Relaxed structures from a DFT study of C on Si's site next to interstitial C in SiC (P63mc); 4H polytype

They can include metastable forms, forms that only their symmetry keeps from distorting, and reference structures, such as a clean host or a free molecule. Many lattices were held, and may come from another functional. Learned potentials proposed many of the starting structures, and made any amorphous part.

A supercell with the defect (50 C and 47 Si atoms, charge +1, net moment 1 μB), relaxed in r2SCAN:
97
Lattice="9.2337 5.3311 0 -9.2337 5.3311 0 0 5.3311 10.0772" pbc="T T T"
Si -6.162 5.321 0.001
Si 3.064 5.325 0.002
Si -1.551 7.998 0.001
Si 1.514 8.025 0.001
Si 1.604 2.654 0.065
Si 0.021 5.398 0.064
C -1.074 2.929 0.415
C 1.604 2.672 1.93
C -1.345 2.755 1.856
C -6.139 5.336 1.888
C -3.044 5.308 1.886
C 3.094 5.34 1.891
C 6.176 5.343 1.862
C 0.041 5.38 1.93
C -4.586 7.994 1.888
C -1.521 8.006 1.89
C 1.556 8.02 1.889
C 4.639 8.004 1.861
C 0.003 10.696 1.892
Si 6.206 7.134 2.439
Si -4.602 4.439 2.511
Si 1.574 4.458 2.547
Si 4.636 4.453 2.516
Si -6.109 7.104 2.538
Si -3.053 7.107 2.513
Si 0.027 7.147 2.542
Si 3.095 7.118 2.522
Si -1.527 9.786 2.515
Si 1.553 9.788 2.522
Si 0.107 1.778 2.58
Si -1.478 4.518 2.566
C -1.527 4.446 4.431
C 1.548 4.442 4.43
C -6.148 7.102 4.42
C -3.07 7.104 4.406
C 0.01 7.117 4.427
C 3.08 7.113 4.418
C 6.184 7.124 4.36
C -4.61 9.778 4.406
C -1.533 9.776 4.408
C 1.539 9.775 4.419
C 4.616 9.769 4.4
C 0.016 12.431 4.447
Si -3.088 5.327 5.025
Si 0.014 5.339 5.047
Si 3.084 5.336 5.042
Si -4.616 7.995 5.021
Si -1.533 8.001 5.027
Si 4.627 7.996 5.019
Si 7.703 7.996 5.042
Si -3.069 10.676 5.011
Si 3.078 10.657 5.039
Si -7.681 7.997 5.056
Si 1.537 8.006 5.059
Si 0.002 10.645 5.062
C -0.01 5.331 6.931
C -4.647 7.983 6.898
C -1.561 7.987 6.914
C 4.605 7.982 6.915
C 3.058 10.649 6.926
C 6.126 10.643 6.902
C -6.17 10.661 6.929
C -3.085 10.664 6.907
C -1.549 13.317 6.928
C 1.522 13.32 6.937
C 1.511 8.001 6.966
C -0.014 10.633 6.967
Si -1.578 6.205 7.493
Si -6.176 8.883 7.547
Si -3.115 8.872 7.48
Si 6.138 8.869 7.544
Si -4.625 11.538 7.549
Si 4.591 11.539 7.539
Si 1.527 6.223 7.568
Si -0.054 8.857 7.619
Si 3.068 8.876 7.559
Si -1.547 11.541 7.562
Si 1.524 11.542 7.564
Si -0.018 14.219 7.557
C -1.692 6.264 9.38
C -3.114 8.748 9.364
C -6.187 8.887 9.441
C 6.136 8.858 9.44
C -4.602 11.498 9.449
C 4.573 11.531 9.435
C 1.522 6.24 9.465
C 3.084 8.874 9.457
C -1.533 11.533 9.462
C 1.529 11.563 9.46
C -0.039 14.261 9.455
C -2.11 7.678 9.749
C -0.023 8.88 9.661
Si -0.046 5.396 10.075
Si -3.049 10.593 10.07
Si 6.089 10.622 10.058
Si -4.608 13.29 10.076
Si 4.554 13.297 10.056

A supercell with the defect (50 C and 47 Si atoms, charge +1, net moment 1 μB), relaxed in HSE06:
97
Lattice="9.2337 5.3311 0 -9.2337 5.3311 0 0 5.3311 10.0772" pbc="T T T"
Si -6.163 5.321 0
Si 3.064 5.325 0.002
Si -1.552 7.998 0
Si 1.513 8.025 0
Si 1.603 2.653 0.065
Si 0.02 5.397 0.065
C -1.075 2.928 0.416
C 1.605 2.673 1.931
C -1.344 2.755 1.853
C -6.139 5.337 1.889
C -3.043 5.308 1.886
C 3.095 5.34 1.891
C 6.177 5.343 1.862
C 0.042 5.38 1.931
C -4.586 7.995 1.888
C -1.521 8.006 1.89
C 1.557 8.02 1.889
C 4.64 8.004 1.861
C 0.004 10.696 1.892
Si 6.209 7.136 2.435
Si -4.602 4.439 2.511
Si 1.574 4.458 2.547
Si 4.637 4.453 2.515
Si -6.108 7.104 2.538
Si -3.053 7.106 2.513
Si 0.028 7.148 2.542
Si 3.096 7.119 2.521
Si -1.526 9.786 2.515
Si 1.553 9.788 2.522
Si 0.109 1.778 2.581
Si -1.478 4.518 2.566
C -1.527 4.445 4.431
C 1.548 4.442 4.431
C -6.148 7.101 4.42
C -3.07 7.103 4.406
C 0.01 7.117 4.427
C 3.079 7.113 4.419
C 6.185 7.124 4.358
C -4.61 9.778 4.406
C -1.533 9.776 4.408
C 1.539 9.775 4.419
C 4.616 9.769 4.4
C 0.016 12.431 4.448
Si -3.088 5.327 5.025
Si 0.014 5.339 5.047
Si 3.085 5.336 5.041
Si -4.616 7.995 5.02
Si -1.534 8.001 5.027
Si 4.628 7.995 5.018
Si 7.703 7.995 5.042
Si -3.069 10.676 5.01
Si 3.078 10.657 5.038
Si -7.681 7.997 5.056
Si 1.537 8.006 5.059
Si 0.002 10.644 5.063
C -0.011 5.331 6.932
C -4.648 7.983 6.898
C -1.562 7.987 6.914
C 4.605 7.982 6.915
C 3.058 10.649 6.926
C 6.125 10.643 6.902
C -6.17 10.661 6.929
C -3.086 10.664 6.907
C -1.549 13.317 6.928
C 1.521 13.32 6.938
C 1.51 8.001 6.967
C -0.015 10.632 6.968
Si -1.579 6.205 7.493
Si -6.176 8.882 7.547
Si -3.115 8.872 7.48
Si 6.138 8.869 7.544
Si -4.625 11.538 7.548
Si 4.59 11.539 7.538
Si 1.527 6.223 7.568
Si -0.055 8.856 7.622
Si 3.067 8.876 7.558
Si -1.548 11.541 7.563
Si 1.524 11.542 7.564
Si -0.019 14.219 7.557
C -1.691 6.271 9.382
C -3.11 8.747 9.365
C -6.187 8.887 9.441
C 6.136 8.859 9.44
C -4.602 11.498 9.449
C 4.573 11.531 9.434
C 1.522 6.24 9.465
C 3.083 8.874 9.457
C -1.533 11.533 9.462
C 1.528 11.563 9.46
C -0.04 14.262 9.455
C -0.028 8.877 9.662
C -2.113 7.677 9.751
Si -0.048 5.398 10.075
Si -3.049 10.591 10.069
Si 6.09 10.623 10.057
Si -4.608 13.29 10.075
Si 4.555 13.297 10.055

A supercell with the defect (50 C and 47 Si atoms, charge +1, net moment 1 μB), relaxed in PBEsol:
97
Lattice="9.2337 5.3311 0 -9.2337 5.3311 0 0 5.3311 10.0772" pbc="T T T"
Si -0.051 0.081 0.005
Si -6.162 5.329 0.002
Si 3.056 5.326 0.003
Si -4.608 7.957 -0.001
Si -1.55 7.999 0.003
Si 1.519 8.035 0.001
Si 1.594 2.662 0.056
Si 0.024 5.409 0.057
C -1.041 2.945 0.425
C -1.347 2.726 1.863
C 1.598 2.672 1.927
C -6.141 5.334 1.889
C -3.046 5.301 1.882
C 3.092 5.337 1.892
C 6.172 5.339 1.864
C 0.035 5.372 1.93
C -4.587 7.991 1.888
C -1.521 8.002 1.891
C 1.558 8.016 1.889
C 4.645 8 1.858
C 0.004 10.688 1.894
Si 6.215 7.134 2.446
Si -4.603 4.437 2.509
Si 4.634 4.448 2.515
Si 1.567 4.454 2.547
Si -6.114 7.103 2.535
Si -3.053 7.1 2.51
Si 0.027 7.14 2.541
Si 3.096 7.115 2.519
Si -1.527 9.782 2.516
Si 1.551 9.785 2.522
Si 0.104 1.767 2.588
Si -1.488 4.495 2.559
C -1.527 4.441 4.432
C 1.545 4.441 4.434
C -6.152 7.099 4.417
C -3.069 7.1 4.404
C 0.012 7.114 4.427
C 3.081 7.111 4.417
C 6.187 7.122 4.361
C -4.611 9.776 4.406
C -1.533 9.774 4.409
C 1.539 9.771 4.418
C 4.615 9.767 4.4
C 0.02 12.425 4.458
Si -3.087 5.324 5.023
Si 0.009 5.339 5.05
Si 3.083 5.335 5.04
Si -4.619 7.991 5.013
Si -1.532 7.999 5.023
Si 4.629 7.993 5.018
Si 7.707 7.992 5.045
Si -3.07 10.673 5.011
Si 3.076 10.655 5.036
Si -7.682 7.995 5.059
Si 1.539 8.004 5.059
Si 0.004 10.642 5.067
C -0.019 5.335 6.944
C -4.655 7.979 6.89
C -1.559 7.989 6.912
C 4.605 7.981 6.914
C 3.054 10.648 6.924
C 6.122 10.643 6.905
C -6.173 10.663 6.928
C -3.088 10.661 6.911
C -1.55 13.316 6.93
C 1.52 13.324 6.941
C 1.51 8.002 6.964
C -0.014 10.632 6.969
Si -1.59 6.211 7.494
Si -6.176 8.886 7.545
Si -3.123 8.864 7.462
Si 6.137 8.867 7.545
Si 4.584 11.538 7.535
Si 1.525 6.226 7.57
Si -0.048 8.862 7.63
Si 3.067 8.876 7.558
Si -4.627 11.539 7.55
Si -1.547 11.541 7.565
Si 1.523 11.546 7.565
Si -0.021 14.22 7.564
C -1.716 6.3 9.41
C -3.08 8.732 9.355
C -6.173 8.896 9.439
C 6.139 8.859 9.439
C -4.598 11.497 9.449
C 4.566 11.533 9.433
C 1.518 6.244 9.466
C 3.087 8.876 9.456
C -1.535 11.54 9.461
C 1.533 11.581 9.459
C -0.04 14.272 9.46
C -0.007 8.914 9.647
C -2.063 7.712 9.72
Si -3.041 10.586 10.068
Si 6.068 10.616 10.061
Si 4.557 13.293 10.055

A supercell with the defect (50 C and 47 Si atoms, charge +1, net moment 1 μB), relaxed in RPBE:
97
Lattice="9.2337 5.3311 0 -9.2337 5.3311 0 0 5.3311 10.0772" pbc="T T T"
Si -0.052 0.075 0.002
Si -6.164 5.326 0.001
Si 3.06 5.326 0.003
Si -1.551 7.998 0.002
Si 1.515 8.031 0
Si 1.599 2.659 0.06
Si 0.023 5.407 0.06
C -1.056 2.935 0.42
C -1.343 2.732 1.862
C 1.603 2.673 1.929
C -6.14 5.335 1.888
C -3.044 5.302 1.883
C 3.094 5.338 1.892
C 6.174 5.34 1.865
C 0.039 5.376 1.931
C -4.585 7.992 1.888
C -1.52 8.004 1.89
C 1.558 8.018 1.889
C 4.644 8.002 1.859
C 0.004 10.691 1.894
Si 6.213 7.134 2.44
Si -4.602 4.438 2.51
Si 4.636 4.45 2.516
Si 1.571 4.456 2.547
Si -6.11 7.103 2.537
Si -3.052 7.101 2.511
Si 0.028 7.144 2.542
Si 3.097 7.117 2.52
Si -1.526 9.783 2.516
Si 1.552 9.786 2.523
Si 0.11 1.77 2.589
Si -1.483 4.504 2.563
C -1.527 4.441 4.432
C 1.546 4.441 4.433
C -6.15 7.099 4.418
C -3.069 7.101 4.404
C 0.012 7.115 4.427
C 3.08 7.112 4.417
C 6.186 7.123 4.358
C -4.611 9.777 4.406
C -1.532 9.775 4.408
C 1.539 9.772 4.418
C 4.616 9.768 4.4
C 0.019 12.426 4.457
Si -3.088 5.325 5.024
Si 0.012 5.339 5.048
Si 3.084 5.336 5.041
Si -4.617 7.992 5.015
Si -1.532 8 5.025
Si 4.629 7.994 5.017
Si 7.705 7.992 5.044
Si -3.07 10.675 5.009
Si 3.077 10.656 5.037
Si -7.681 7.996 5.059
Si 1.539 8.005 5.06
Si 0.004 10.642 5.066
C -0.015 5.333 6.938
C -4.653 7.981 6.892
C -1.56 7.989 6.914
C 4.605 7.982 6.913
C 3.056 10.649 6.925
C 6.124 10.643 6.905
C -6.172 10.662 6.929
C -3.087 10.665 6.906
C -1.55 13.317 6.93
C 1.52 13.322 6.94
C 1.509 8.002 6.966
C -0.014 10.632 6.969
Si -1.583 6.209 7.495
Si -6.176 8.885 7.546
Si -3.12 8.87 7.466
Si 6.137 8.868 7.545
Si -4.627 11.539 7.549
Si 4.587 11.539 7.537
Si 1.525 6.225 7.569
Si -0.052 8.861 7.628
Si 3.067 8.876 7.558
Si -1.548 11.541 7.564
Si 1.524 11.545 7.565
Si -0.02 14.22 7.561
C -1.707 6.281 9.4
C -3.098 8.746 9.353
C -6.181 8.893 9.439
C 6.136 8.857 9.44
C -4.601 11.497 9.448
C 4.569 11.533 9.434
C 1.518 6.243 9.465
C 3.086 8.876 9.456
C -1.535 11.537 9.461
C 1.532 11.575 9.459
C -0.041 14.268 9.458
C -2.092 7.698 9.733
C -0.016 8.902 9.651
Si -3.047 10.588 10.066
Si 6.076 10.616 10.061
Si -4.609 13.288 10.076
Si 4.556 13.297 10.056
